Relaxed structures: amorphous Ge45As6Se49

A learned potential made each cell by melting and quenching, and DFT then relaxed it at 0 K.

A cell of the glass, with its volume free (6 As, 45 Ge and 49 Se atoms), relaxed in r2SCAN+rVV10:
100
Lattice="13.8958 0 0 0 13.8958 0 0 0 13.8958" pbc="T T T"
Ge 3.025 6.025 0.022
Se 1.573 0.505 0.188
Ge 9.338 3.453 0.307
Ge 13.342 3.745 0.383
Se 3.705 10.701 0.887
Ge 10.265 5.632 1.237
Se 0.531 11.387 1.284
Se 6.634 5.592 1.379
Ge 3.278 8.386 1.499
Ge 12.472 12.726 1.502
Ge 9.311 1.025 1.771
Ge 0.586 2.025 1.779
Se 12.667 5.501 1.77
Ge 6.159 7.924 1.946
Se 6.87 1.347 2.235
Se 10.899 11.127 2.393
Se 8.551 8.727 2.869
Se 7.115 11.59 2.887
Se 3.692 13.49 2.881
Se 12.888 0.629 3.003
Se 2.398 2.812 3.088
Ge 9.298 12.76 3.185
Ge 5.88 4.236 3.323
Ge 1.832 5.227 3.508
Ge 9.493 6.597 3.453
Se 2.047 8.587 3.591
Ge 5.91 13.567 3.625
Ge 0.387 10.362 3.681
Se 9.778 3.262 3.923
Se 4.28 6.056 4.276
Ge 2.459 11.899 4.267
Se 11.556 7.413 4.433
Ge 8.055 4.87 4.612
Ge 6.931 9.696 4.648
Se 13.197 2.718 5.451
Se 4.058 10.532 5.502
Se 9.511 13.144 5.564
Ge 11.121 3.738 5.83
Ge 0.929 4.512 5.801
Ge 12.061 11.526 5.782
Se 6.069 0.024 6.034
Se 2.175 13.625 6.205
Ge 11.591 6.097 6.387
Ge 8.461 11.109 6.439
Ge 4.932 5.887 6.58
Se 6.725 7.572 6.701
Se 0.278 10.083 6.787
Ge 4.299 12.519 6.76
Ge 8.023 4.367 7.105
Se 10.552 10.064 7.099
Se 13.812 6.234 7.153
Se 2.344 3.171 7.253
As 5.644 3.62 7.345
Se 9.76 2.783 7.611
Ge 0.839 12.153 7.631
Se 12.731 13.448 7.635
Se 3.131 6.841 7.815
Ge 8.261 6.498 8.246
As 10.592 7.287 8.307
Ge 2.75 4.77 8.974
Ge 8.062 11.861 8.955
Se 4.619 9.556 9.172
Ge 4.122 11.885 9.174
Se 9.546 13.726 9.199
Se 13.402 2.81 9.402
As 5.143 4.572 9.614
Ge 11.559 12.533 9.618
Se 1.824 12.169 9.793
As 11.083 5.554 10.039
Se 0.144 8.201 10.037
Se 6.772 1.205 10.143
Ge 11.297 10.029 10.198
Ge 11.122 2.907 10.314
Ge 6.129 12.829 10.259
Ge 0.628 4.614 10.408
Se 7.511 7.217 10.373
Se 2.845 1.407 10.577
Se 8.827 10.408 10.736
Ge 4.931 2.495 10.858
Se 12.65 0.107 11.228
As 13.044 6.408 11.295
Ge 3.655 8.94 11.317
Ge 9.225 6.109 11.598
Se 4.182 6.669 11.822
Ge 1.271 9.168 11.979
Se 8.207 4.063 12.126
Ge 0.414 11.452 12.63
Se 6.107 12.28 12.644
Se 11.877 10.598 12.677
Ge 2.564 2.21 12.799
As 1.335 4.284 12.769
Ge 5.064 10.045 12.986
Se 11.535 2.724 13.126
Ge 11.556 13.005 13.095
Se 4.827 2.877 13.214
Ge 8.437 11.241 13.202
Se 9.282 13.737 13.181
Se 10.061 7.377 13.421
Se 6.858 8.644 13.546
Se 1.102 7.708 13.872

A cell of the glass, with its volume free (6 As, 45 Ge and 49 Se atoms), relaxed in r2SCAN+rVV10:
100
Lattice="14.0592 0 0 0 14.0592 0 0 0 14.0592" pbc="T T T"
Se 2.806 9.223 0.156
As 4.902 11.96 0.156
Se 6.847 3.153 0.303
Se 5.42 0.219 0.487
Ge 0.377 9.663 0.483
Ge 7.215 7.518 0.89
Se 2.79 2.353 1.017
Ge 4.669 3.786 1.031
Ge 9.71 8.2 1.224
Ge 10.341 3.466 1.527
Ge 8.797 1.474 1.795
Se 12.675 3.133 1.802
Se 10.058 10.55 1.796
Se 1.249 5.902 2.065
Ge 7.762 11.245 2.128
Ge 3.624 6.777 2.205
Se 0.455 13.671 2.253
Se 10.742 0.086 2.592
Ge 12.855 11.287 2.639
Se 6.228 9.595 2.849
Ge 2.083 3.763 2.919
Se 11.105 7.164 2.94
Se 7.394 6.098 2.995
Ge 9.69 5.273 3.151
Se 4.442 4.506 3.316
Ge 12.782 1.324 3.49
Se 3.513 11.479 3.525
Se 13.936 9.381 3.777
Ge 2.079 13.319 3.88
Ge 7.632 12.767 4.139
Se 7.906 2.286 4.179
Se 3.859 0.896 4.369
Ge 7.328 8.221 4.613
Ge 5.155 12.828 4.714
Ge 9.469 0.37 4.809
Ge 10.088 9.9 4.796
Se 11.803 11.975 4.877
Se 13.315 5.01 5.082
Se 4.935 7.924 5.19
Ge 9.232 4.014 5.263
Ge 1.113 3.317 5.354
Se 2.49 5.346 5.764
Ge 13.248 10.299 5.934
Se 8.07 11.134 6.001
Se 1.1 13.277 6.102
Se 11.084 2.835 6.208
Ge 1.693 10.781 6.613
Se 11.344 9.003 6.843
Ge 3.279 0.535 6.904
Se 5.612 3.428 6.86
Se 4.854 12.688 7.074
Ge 7.694 4.583 7.162
Ge 13.609 5.611 7.35
Ge 5.164 7.159 7.382
Se 7.964 0.418 7.468
Ge 9.519 12.527 7.522
Ge 3.937 5.014 7.584
Se 0.775 7.694 7.586
Se 7.493 6.839 7.838
Ge 9.834 1.793 7.951
Se 11.448 5.858 8.327
Ge 13.059 12.251 8.301
Se 4.464 9.087 8.557
As 0.471 3.733 8.696
Se 1.445 11.653 9.037
Ge 9.92 9.409 9.111
Se 8.682 3.556 9.152
As 2.73 4.239 9.605
Se 13.446 0.163 9.652
Ge 6.513 2.195 9.655
Se 8.5 11.663 9.741
Ge 11.277 0.988 9.785
Ge 0.513 7.717 9.949
Se 12.016 10.435 9.929
Ge 12.455 6.383 10.431
Ge 4.301 8.024 10.683
Ge 1.148 9.994 10.779
Ge 13.369 4.103 10.918
As 2.454 6.36 10.891
Ge 9.639 13.511 10.872
Se 5.564 4.12 10.987
As 7.438 5.565 11.214
Se 10.407 7.414 11.257
Se 11.409 2.755 11.372
Se 6.497 7.798 11.564
Se 8.033 1.041 11.665
Se 4.364 11.93 11.822
Ge 3.283 9.835 11.976
Ge 11.732 10.786 12.285
Se 0.065 11.296 12.56
Se 0.759 3.66 12.731
Se 10.631 12.79 12.934
Ge 11.231 8.494 13.276
Se 13.455 7.65 13.372
Ge 1.622 5.922 13.478
Se 10.2 4.85 13.658
Ge 7.812 5.338 13.681
As 7.257 11.376 13.805
Se 4.226 5.793 13.896
Ge 7.767 13.891 13.929

A cell of the glass, with its volume free (6 As, 45 Ge and 49 Se atoms), relaxed in r2SCAN+rVV10:
100
Lattice="13.8608 0 0 0 13.8608 0 0 0 13.8608" pbc="T T T"
Se 13.458 0.408 0.298
Se 3.478 13.516 0.347
Ge 11.042 13.461 0.254
Ge 0.939 11.39 0.428
Ge 1.79 4.18 0.513
Se 5.702 5.077 0.511
As 9.656 7.827 0.75
As 5.628 8.969 0.686
Se 13.283 4.062 1.049
Ge 2.809 7.819 1.199
Ge 0.221 7.88 1.508
Ge 9.949 5.49 1.625
Se 13.018 10.008 1.848
Se 7.051 12.683 1.831
Ge 7.684 8.774 2.035
Se 10.387 1.391 2.168
Ge 7.463 5.079 2.163
Ge 4.702 12.789 2.257
Ge 12.473 6.103 2.467
Se 2.574 3.544 2.661
Se 3.826 10.641 2.801
Se 6.569 3.09 3.128
Ge 12.971 0.736 3.177
Ge 0.262 3.113 3.2
Ge 7.693 10.953 3.354
Se 9.999 11.599 3.487
Se 6.845 7.1 3.661
Se 4.49 0.489 4.028
Se 10.434 7.93 4.022
Se 1.036 12.853 3.971
Ge 9.926 0.062 4.089
Se 3.113 7.054 4.136
Se 13.333 5.037 4.625
Se 10.034 4.025 4.695
Ge 8.007 2.888 4.988
Se 0.102 9.177 5.149
Ge 4.197 10.813 5.151
Ge 3.002 12.995 5.307
Ge 12.918 12.005 5.365
Se 8.061 0.573 5.481
Se 11.817 0.587 5.484
Ge 8.555 7.306 5.479
As 6.596 11.283 5.574
Ge 1.574 6.05 5.675
Ge 11.757 8.66 5.849
Ge 3.356 8.623 5.984
Se 2.98 4.187 6.19
Ge 7.182 9.154 6.636
Ge 9.377 5.263 6.82
Se 10.545 10.467 6.784
Se 7.074 4.101 6.873
Se 5.275 7.753 7.125
Ge 1.108 8.083 7.173
Se 2.536 0.244 7.297
Se 11.958 6.96 7.456
Se 0.068 12.087 7.743
Se 13.803 2.463 7.81
Ge 4.804 0.887 8.025
Ge 2.1 3.559 8.277
Ge 12.164 10.602 8.548
Se 9.966 2.324 8.769
Ge 7.521 2.389 8.925
Ge 13.033 0.236 9.176
Se 8.135 7.048 9.228
As 7.682 9.394 9.158
Ge 10.424 4.629 9.26
Ge 13.057 8.346 9.296
Ge 5.956 5.778 9.361
Se 4.082 10.839 9.387
Se 3.894 2.671 9.504
Ge 12.968 4.079 9.47
Se 1.179 5.37 9.524
Se 7.422 12.804 9.754
Se 10.86 12.051 9.919
Ge 4.936 13.057 10.032
Se 1.193 13.845 10.548
Ge 5.693 9.625 10.65
Ge 9.525 10.235 10.717
Se 10.996 8.356 10.843
Se 7.124 4.052 10.908
Se 4.864 7.365 11.175
Se 12.598 3.007 11.576
Ge 9.277 5.059 11.665
Ge 0.945 8.748 11.69
Ge 8.341 13.307 11.948
Se 10.289 0.768 12.043
Se 13.597 10.941 12.057
Ge 0.442 1.488 12.182
As 8.61 7.372 12.428
Se 2.423 2.687 12.648
Ge 5.1 12.924 12.557
Ge 6.26 10.677 12.842
As 8.694 11.058 12.949
Se 6.701 0.759 13.022
Ge 6.303 7.064 13.183
Se 13.103 7.417 13.155
Se 2.519 6.093 13.266
Se 2.687 9.638 13.319
Ge 11.786 9.605 13.308
Se 9.929 3.911 13.691

A cell of the glass, with its volume free (6 As, 45 Ge and 49 Se atoms), relaxed in r2SCAN+rVV10:
100
Lattice="13.9113 0 0 0 13.9113 0 0 0 13.9113" pbc="T T T"
Ge 7.262 8.54 0.044
Se 11.346 7.915 0.634
Se 5.286 9.673 0.73
Ge 2.731 1.354 0.892
Se 11.271 11.862 1.025
Se 9.336 4.657 1.17
Ge 10.203 2.49 1.307
Se 5.016 1.574 1.666
Se 12.556 2.592 1.789
Ge 5 4.067 1.958
As 7.725 7.624 2.35
Ge 10.032 8.38 2.577
Se 9.109 0.913 2.726
Se 7.815 11.608 2.682
Ge 10.087 10.841 2.806
Se 3.53 11.539 2.99
As 0.277 13.324 3.049
Se 3.84 7.567 3.185
Se 2.827 4.19 3.328
Ge 1.747 1.463 3.392
Ge 8.814 5.292 3.527
Se 13.18 6.204 3.551
As 6.837 3.729 3.788
Ge 12.548 3.947 3.754
Se 0.769 9.355 3.77
Ge 7 9.611 3.76
Ge 5.272 13.752 4.054
Ge 4.506 9.667 4.151
Ge 11.312 7.507 4.519
Ge 10.43 1.305 4.682
Ge 12.867 0.367 4.824
Se 11.296 11.548 4.78
Ge 1.835 12.21 4.819
Ge 3.551 5.838 4.857
Se 10.52 3.721 4.958
Ge 12.651 9.545 5.042
Se 0.103 2.641 5.188
Se 3.203 0.575 5.257
Ge 6.794 1.683 5.267
Ge 5.713 4.891 5.595
Se 8.426 9.487 5.639
Ge 1.594 8.661 5.925
Ge 8.555 12.044 5.882
Se 6.85 6.856 6.163
Se 5.99 12.297 6.179
As 1.598 6.238 6.345
Se 3.713 9.669 6.414
Se 8.881 1.147 6.497
Se 10.811 6.657 6.678
Se 13.061 13.276 6.944
Se 5.588 3 7.076
Se 13.676 9.577 7.199
Ge 8.537 6.023 7.715
Ge 12.809 1.726 7.835
Ge 10.254 9.315 8.036
Se 9.401 11.808 8.271
Ge 4.767 12.83 8.261
Se 12.841 4.666 8.366
Ge 10.472 3.776 8.564
Ge 2.532 6.213 8.653
Se 3.051 3.894 8.936
Se 0.96 1.173 9.103
Se 4.748 7.136 9.052
Se 5.883 10.658 9.139
Se 8.303 8.119 9.161
Se 6.68 0.364 9.389
Ge 5.483 4.382 9.427
Se 10.975 1.524 9.745
Se 11.704 8.467 10.14
Ge 7.853 12.055 10.162
As 0.911 6.941 10.348
Se 2.293 10.256 10.284
Ge 13.682 4.762 10.544
Se 12.045 12.335 10.613
Se 9.921 4.94 10.736
Ge 1.336 2.84 10.826
Ge 4.585 10.171 11.106
Ge 0.394 13.297 11.111
Se 3.348 13.677 11.234
Ge 9.53 7.556 11.293
Ge 4.678 7.707 11.432
Ge 5.547 0.592 11.507
Ge 12.455 10.226 11.559
Ge 11.673 2.264 11.898
Se 5.448 2.964 11.937
As 11.81 4.698 12.191
Ge 2.494 6.796 12.206
Ge 0.959 10.039 12.266
Se 6.612 6.715 12.483
Se 13.78 1.412 12.618
Se 8.644 10.063 12.631
Ge 3.061 2.81 12.666
Se 6.696 13.147 13.117
Se 9.91 1.33 13.165
Ge 4.931 11.492 13.156
Ge 10.961 10.018 13.511
Se 2.506 4.956 13.688
Se 0.9 11.949 13.709
Ge 3.082 12.998 13.68
Se 1.614 8.359 13.787

A cell of the glass, with its volume free (6 As, 45 Ge and 49 Se atoms), relaxed in r2SCAN+rVV10:
100
Lattice="13.9326 0 0 0 13.9326 0 0 0 13.9326" pbc="T T T"
Ge 10.041 8.527 0.029
Ge 0.185 11.165 0.008
Se 3.319 2.602 0.244
As 9.788 10.891 0.331
Se 12.265 8.176 0.769
Se 13.466 2.229 1.037
Se 11.182 4.688 1.108
Se 0.866 5.653 1.214
Se 1.418 9.477 1.157
Se 8.269 7.599 1.335
Se 6.953 13.678 1.276
Ge 8.923 5.311 1.352
Se 12.4 12.079 1.442
Ge 4.991 12.202 1.519
Ge 0.097 13.844 1.544
Ge 3.812 4.838 2.056
Se 5.464 10.176 2.718
Ge 12.511 6.102 2.835
Ge 5.983 1.084 3.029
Ge 5.917 3.69 3.212
Ge 0.287 2.63 3.321
As 8.41 4.025 3.339
As 3.944 13.541 3.34
Se 2.584 3.181 3.729
Se 0.377 0.297 3.872
Se 10.372 7.574 3.955
Se 3.737 6.767 4.08
Ge 10.827 13.461 4.251
Se 1.162 9.864 4.44
Se 9.289 11.289 4.445
Ge 5.104 11.69 4.499
Se 12.729 3.917 4.561
Ge 1.569 5.447 4.628
Se 7.719 0.894 4.711
Ge 8.896 5.891 4.9
Ge 0.018 7.834 5.155
Ge 7.338 12.56 5.168
Se 7.211 7.469 5.489
Se 12.556 11.95 5.541
Se 5.727 3.782 5.653
Ge 5.272 6.094 5.77
Ge 11.57 8.374 5.897
Se 4.099 0.737 6.401
Ge 2.006 10.911 6.385
Se 10.551 0.894 6.459
Se 4.368 10.531 6.454
Ge 10.599 10.687 6.51
Se 10.085 4.889 6.688
Se 0.606 1.228 6.949
Se 2.1 4.484 6.969
Ge 12.599 13.827 7.058
Ge 2.26 13.337 7.185
Ge 0.749 7.791 7.53
Se 7.269 12.38 7.541
Ge 13.633 4.028 7.823
Ge 10.714 6.956 7.812
Se 4.798 6.925 7.96
Ge 5.701 0.31 8.154
Ge 9.747 12.676 8.318
Se 1.073 9.998 8.403
Se 7.145 2.168 8.458
Ge 2.535 6.368 8.459
Se 12.987 6.473 8.82
Se 12.552 12.791 9.186
Se 5.95 10.434 9.494
Se 2.399 12.799 9.498
Ge 8.836 0.87 9.591
As 10.786 2.621 9.585
Ge 8.729 7.564 9.601
Se 7.991 5.161 9.772
Ge 1.117 3.25 9.949
Se 3.537 2.638 9.953
Ge 4.224 0.177 10.14
Se 9.756 10.71 10.325
Ge 12.184 0.823 10.544
Ge 4.547 8.765 10.523
Ge 2.021 5.56 10.828
Ge 7.482 11.156 11.136
Se 0.356 1.506 11.413
Se 7.544 13.586 11.575
Se 10.22 7.231 11.747
Se 0.911 7.539 11.724
Se 11.068 3.594 11.784
Ge 9.162 5.032 11.756
Se 4.252 5.561 11.806
Se 13.164 10.625 11.815
Se 3.106 10.364 11.914
Ge 4.79 3.054 12.217
As 6.226 8.086 12.242
Ge 10.99 11.539 12.3
Ge 5.264 0.166 12.426
Se 11.034 13.929 12.457
Ge 4.852 11.66 13.059
Ge 2.586 8.393 13.311
As 6.891 10.182 13.274
Ge 12.979 6.149 13.387
Ge 1.187 3.742 13.528
Se 7.693 4.324 13.485
Ge 4.663 6.957 13.88
Se 1.681 13.067 13.888

A cell of the glass, with its volume free (6 As, 45 Ge and 49 Se atoms), relaxed in r2SCAN+rVV10:
100
Lattice="13.943 0 0 0 13.943 0 0 0 13.943" pbc="T T T"
Se 7.409 11.816 0.041
Ge 11.072 1.817 0.155
Se 13.526 2.042 0.273
Ge 8.908 5.661 0.281
Ge 0.909 12.847 0.542
Se 4.745 7.837 0.741
Ge 12.365 6.891 0.787
Se 1.562 5.441 0.89
Ge 7.05 8.517 0.888
Ge 9.962 12.154 1.064
Ge 5.422 12.74 1.334
Se 10.814 8.555 1.486
As 0.63 7.555 1.602
Ge 13.896 3.871 1.725
Ge 5.596 5.783 1.755
Se 11.768 4.917 1.995
Se 9.915 2.196 2.178
Ge 7.917 10.497 2.198
Se 13.764 11.075 2.184
Se 2.503 13.802 2.311
Se 7.769 6.734 2.447
Ge 8.949 0.007 2.494
Se 6.593 0.644 2.608
Ge 11.824 12.312 3.099
Se 5.861 11.066 3.397
Ge 4.539 4.182 3.593
Se 2.792 9.71 3.691
Se 1.015 3.317 3.772
Ge 11.537 8.259 3.763
Ge 1.067 0.94 3.919
As 13.653 6.903 3.854
Se 6.977 3.688 3.98
Ge 1.373 11.721 4.14
Se 12.732 0.359 4.248
Se 9.104 13.116 4.732
Ge 6.565 13.152 4.773
Se 4.31 6.488 4.93
Ge 1.157 8.602 4.941
Ge 11.74 10.484 4.906
Ge 9.629 7.178 5.104
Se 8.196 9.252 5.324
Ge 7.903 5.319 5.417
Se 4.32 2.136 5.746
Ge 2.254 0.973 6.123
Se 13.849 10.269 6.135
Ge 2.449 7.173 6.57
Ge 5.98 6.213 6.666
As 8.143 1.896 6.801
Ge 12.364 2.831 6.819
Ge 10.173 9.848 6.776
Se 4.808 10.118 6.786
Se 1.146 5.178 6.857
Se 9.195 4.073 6.974
Ge 6.582 8.544 7.106
Se 2.562 12.827 7.118
Se 10.601 7.508 7.311
Ge 5.903 2.609 7.61
Se 11.994 12.761 7.698
Se 0.697 1.905 7.759
Se 7.353 12.364 7.939
Ge 11.273 1.071 8.327
Ge 5.166 4.808 8.586
Ge 8.87 10.732 8.721
Ge 0.608 13.46 8.675
Se 3.261 7.425 8.794
Se 11.943 4.349 8.924
Ge 0.056 5.587 8.934
Ge 4.046 9.69 9.002
As 9.041 1.724 9.114
Se 13.4 7.896 9.253
As 7.725 8.593 9.287
Se 5.485 1.111 9.463
Ge 3.052 3.452 9.55
As 2.172 11.075 9.81
Ge 7.662 13.741 9.913
Se 7.095 5.013 10.08
Ge 12.183 12.215 10.204
Se 12.504 0.931 10.393
Se 5.873 9.522 10.559
Se 1.374 4.838 10.712
Se 9.856 11.48 10.721
Ge 3.474 12.729 11.283
Ge 6.44 2.728 11.411
Ge 12.512 3.328 11.37
Se 1.921 0.585 11.575
Ge 13.739 7.886 11.599
Se 4.157 3.749 11.784
Ge 6.059 12.67 11.789
Ge 1.786 10.066 12.018
Ge 5.957 6.278 12.085
Se 2.117 7.721 12.223
Se 10.169 3.183 12.383
Se 12.085 6.403 12.415
Se 13.366 10.055 12.488
Se 8.13 7.669 12.773
Se 5.46 0.704 13.2
Ge 3.214 1.841 13.29
Se 11.188 13.501 13.404
Se 3.008 11.402 13.575
Se 6.694 4.444 13.859
